Relaxed crystal structures

FeAl(PO4)2 (C2), relaxed in r2SCAN+U:
{"group": "C2", "cell": {"a": 7.143, "b": 7.489, "c": 7.142, "beta": 89.99}, "sites": [["Fe", "2a", 0, 0, 0], ["Al", "2b", 0, 0.5183, 0.5], ["P", "4c", 0.2396, 0.259, 0.2547], ["O", "4c", 0.075, 0.1361, 0.2058], ["O", "4c", 0.7968, 0.8619, 0.078], ["O", "4c", 0.4074, 0.1504, 0.3227], ["O", "4c", 0.6793, 0.8874, 0.4093]]}

FePO4 (Cc), relaxed in r2SCAN+U:
{"group": "Cc", "cell": {"a": 4.941, "b": 9.224, "c": 7.991, "beta": 108.26}, "sites": [["Fe", "4a", 0, 0.9072, 0], ["P", "4a", 0.3767, 0.1581, 0.251], ["O", "4a", 0.1869, 0.0797, 0.0871], ["O", "4a", 0.98, 0.8013, 0.1947], ["O", "4a", 0.208, 0.8074, 0.8777], ["O", "4a", 0.6338, 0.9383, 0.8435]]}

FeAl(PO4)2 (P1), relaxed in r2SCAN+U:
{"group": "P1", "cell": {"a": 4.848, "b": 5.238, "c": 7.854, "alpha": 96.64, "beta": 108.15, "gamma": 61.75}, "sites": [["Fe", "1a", 0.0928, 0.8144, 0], ["Al", "1a", 0.8694, 0.208, 0.5002], ["P", "1a", 0.1987, 0.3139, 0.2537], ["P", "1a", 0.516, 0.707, 0.7445], ["O", "1a", 0.1236, 0.149, 0.0864], ["O", "1a", 0.2095, 0.8854, 0.5936], ["O", "1a", 0.1506, 0.6053, 0.1955], ["O", "1a", 0.7458, 0.4346, 0.6704], ["O", "1a", 0.4198, 0.6145, 0.8864], ["O", "1a", -0.033, 0.3738, 0.3644], ["O", "1a", 0.6911, 0.8905, 0.8292], ["O", "1a", 0.5538, 0.1353, 0.3673]]}

Fe2(AsO4)(PO4) (C2), relaxed in r2SCAN+U:
{"group": "C2", "cell": {"a": 7.315, "b": 7.703, "c": 7.313, "beta": 90.03}, "sites": [["P", "2a", 0, 0, 0], ["As", "2b", 0, 0.4808, 0.5], ["Fe", "4c", 0.259, 0.2407, 0.2443], ["O", "4c", 0.0576, 0.1134, 0.1625], ["O", "4c", 0.837, 0.8871, 0.0568], ["O", "4c", 0.4573, 0.1022, 0.3134], ["O", "4c", 0.6856, 0.8587, 0.4559]]}

KFeGeO4 (Cc), relaxed in r2SCAN+U:
{"group": "Cc", "cell": {"a": 5.4, "b": 9.273, "c": 9.001, "beta": 90.13}, "sites": [["K", "4a", 0.03, 0.0062, 0.187], ["Fe", "4a", 0.022, 0.3378, 0.0001], ["Ge", "4a", 0.0219, 0.3335, 0.3848], ["O", "4a", 0.1167, 0.3461, 0.1996], ["O", "4a", 0.8652, 0.5093, 0.9391], ["O", "4a", 0.3211, 0.3139, 0.8986], ["O", "4a", 0.7911, 0.1876, 0.9909]]}

NaFeGeO4 (Pc), relaxed in r2SCAN+U:
{"group": "Pn", "cell": {"a": 5.315, "b": 5.435, "c": 7.307, "beta": 90.26}, "sites": [["Na", "2a", 0.49, 0.196, 0.125], ["Fe", "2a", 0.0027, 0.8086, 0.1281], ["Ge", "2a", 0.0035, 0.3098, 0.3771], ["O", "2a", 0.9162, 0.1367, 0.1848], ["O", "2a", 0.9366, 0.6204, 0.3391], ["O", "2a", 0.3477, 0.7943, 0.0729], ["O", "2a", 0.8271, 0.7326, 0.9128]]}

Fe2(AsO4)(PO4) (P1), relaxed in r2SCAN+U:
{"group": "P1", "cell": {"a": 5.197, "b": 5.283, "c": 8.76, "alpha": 89.47, "beta": 89.85, "gamma": 60.41}, "sites": [["Fe", "1a", 0.664, 0.672, 0], ["Fe", "1a", 0.3592, 0.3285, 0.4886], ["P", "1a", 0.6871, 0.6733, 0.3662], ["As", "1a", 0.3359, 0.3293, 0.8686], ["O", "1a", 0.7716, 0.6939, 0.2005], ["O", "1a", 0.4303, 0.9668, 0.4177], ["O", "1a", 0.591, 0.4423, 0.3768], ["O", "1a", 0.9556, 0.5914, 0.4691], ["O", "1a", 0.4736, 0.3064, 0.6925], ["O", "1a", 0.3465, 0.0176, 0.9231], ["O", "1a", 0.9814, 0.5974, 0.8713], ["O", "1a", 0.5455, 0.3912, 0.9924]]}
